Relaxed surfaces of Cs2S8O25 (P1)

Miller indices refer to the conventional cell with roughly a = 9.3 Å, b = 7.8 Å, c = 10.2 Å, alpha = 52.8°, beta = 78.8°, gamma = 68.6°. A slab's termination, or an adsorbate's site, needn't be the most stable one. Unless it was free, the lattice is the bulk crystal's, which may come from another functional.

A (-112) slab (10 Cs, 125 O and 40 S atoms), relaxed in r2SCAN+rVV10 with the first 53 atoms held:
175
Lattice="11.7439 0 0 -3.965 11.7729 0 0 0 38.6241" pbc="T T F"
O -1.977 8.984 16.396
O 7.99 3.926 16.531
S 8.461 9.284 16.84
O 7.11 0.653 16.986
S 3.161 5.184 16.963
O 5.427 7.905 16.953
O -0.55 4.296 17.25
S 3.875 11.263 17.345
O 3.46 3.873 17.44
O 7.89 7.895 17.41
O 3.19 10.01 17.428
O 5.285 11.305 17.521
O -0.079 6.668 17.636
O 2.402 0.991 17.742
S -1.009 5.579 17.689
O 3.015 6.254 17.907
S 6.428 7.674 18.147
O -3.205 10.164 18.189
O 4.752 0.596 18.388
O 6.486 6.311 18.519
O 9.672 5.623 18.64
S 3.365 0.545 18.685
O -0.818 10.61 18.727
O -0.132 1.579 18.947
O 9.249 2.343 18.912
Cs 6.263 3.209 19.021
O 6.2 8.729 19.057
O -1.697 8.513 19.327
S -2.059 9.879 19.341
S 10.338 1.705 19.558
O 7.457 0.129 19.711
Cs 1.545 8.392 19.693
O 0.866 4.789 19.985
O 3.005 0.946 20.074
O 9.974 0.389 20.223
O 3.145 3.833 20.327
O -2.597 10.548 20.463
S 1.839 4.133 20.772
S 8.283 0.033 20.895
O 10.549 2.754 20.885
O 8.266 7.274 20.917
O 0.607 10.918 21.182
O 1.268 2.744 21.341
S 8.997 6.112 21.277
O 8.312 4.858 21.36
O 4.617 10.495 21.371
O -1.337 6.154 21.453
S 4.113 0.428 21.621
O 5.043 1.517 21.568
O 3.559 7.613 21.673
O 8.137 1.103 21.838
S -0.194 2.523 22.079
O 1.917 5.012 22.12
O 2.74 6.762 8.392
O 0.637 8.094 8.518
O 0.976 0.074 9.103
S 1.641 7.294 9.106
O 8.563 9.399 9.225
S -2.391 10.577 9.355
O -0.994 10.483 9.594
O 1.103 6.218 10.051
O 3.687 11.352 10.082
O -1.461 6.655 10.168
O 2.307 8.438 10.227
O 4.634 9.142 10.721
O 6.083 11.035 10.651
S 4.699 10.791 10.893
S -0.412 6.362 11.101
O 4.035 6.875 11.101
O 5.216 0.409 11.305
O 2.871 1.269 11.335
S 3.453 8.16 11.252
Cs -0.223 1.944 11.377
Cs 7.543 7.599 11.538
O -0.363 5.013 11.601
O -2.91 10.766 11.78
S 3.94 0.525 11.893
O -0.031 7.419 11.993
O 6.166 3.288 12.183
O 8.452 2.32 12.4
O -0.452 10.933 12.444
O 4.324 11.024 12.367
O 3.007 8.652 12.505
S 7.177 2.644 12.92
S -2.146 10.62 13
O 2.137 5.825 13.103
O 4.164 1.433 13.348
O 6 9.405 13.382
O -1.959 9.288 13.476
O 6.654 1.296 13.603
S 2.672 4.597 13.565
O 10.289 0.031 13.692
O 1.828 3.444 13.657
O 4.075 4.444 13.745
S 5.432 10.674 13.741
O 9.103 6.246 13.875
O -2.315 11.671 13.964
O 7.361 3.589 14.242
S 5.234 1.118 14.438
O -0.318 5.713 14.576
Cs 1.066 8.431 14.67
O 9.742 4.012 14.775
S -1.715 5.703 14.801
O 4.442 10.671 14.783
O 1.288 11.515 14.768
O 6.475 6.691 15.017
O 4.097 7.466 14.993
O 8.842 1.912 15.348
O 5.142 2.144 15.406
S 8.486 3.281 15.374
S 5.199 6.834 15.61
Cs 0.204 1.708 15.748
O 2.31 5.284 15.799
O 7.484 9.95 16.073
O 9.641 6.068 16.211
O 4.83 5.525 16.313
O 5.922 7.213 22.337
O -0.135 1.164 22.467
O 3.055 0.467 22.586
S 4.532 7.147 22.584
O 4.314 5.483 22.679
Cs 7.418 9.884 22.727
O -1.368 8.806 22.789
O 0.993 8.023 22.945
O -0.414 3.577 22.999
O 3.431 3.388 23.279
S 3.04 4.744 23.266
Cs 6.799 3.206 23.526
S -0.303 8.195 23.492
O 8.549 6.597 23.751
O 1.989 11.326 23.844
O 4.147 7.611 23.997
O -0.697 6.921 24.235
O 2.516 5.432 24.385
O 4.225 10.532 24.614
O 1.593 2.06 24.786
O -0.131 9.32 24.77
S 2.851 10.79 24.823
S 9.362 6.67 24.936
S 2.434 0.954 25.098
O 6.298 8.228 25.162
O 3.83 1.126 25.287
O 5.529 5.919 25.277
O -2.128 11.44 25.262
S 5.202 7.342 25.424
O 2.277 9.423 25.418
O 8.871 2.01 25.574
O 9.64 5.439 25.611
O -2.523 7.854 25.738
S 0.77 9.144 26.037
O 6.644 0.043 26.075
O 10.99 0.934 26.294
O 5.9 3.51 26.433
O 0.867 7.792 26.443
O 4.292 7.673 26.462
S 9.68 1.413 26.573
Cs 0.677 4.549 26.594
O 0.428 10.199 26.911
O 8.937 0.008 27.06
O 3.807 4.613 27.098
S 5.234 4.585 27.094
O 2.275 1.902 27.544
Cs 7.61 9.766 27.483
S 3.434 11.659 27.516
O 9.63 2.283 27.83
O 5.962 5.43 27.978
O 3.324 10.328 27.971
O 6.993 1.03 28.229
S 1.996 1.358 28.843
O 1.563 0 28.918
O 0.137 2.367 28.967
O 10.459 0.416 29.39
S 10.554 1.839 29.351
O 2.551 1.994 29.983
O 9.842 2.656 30.258
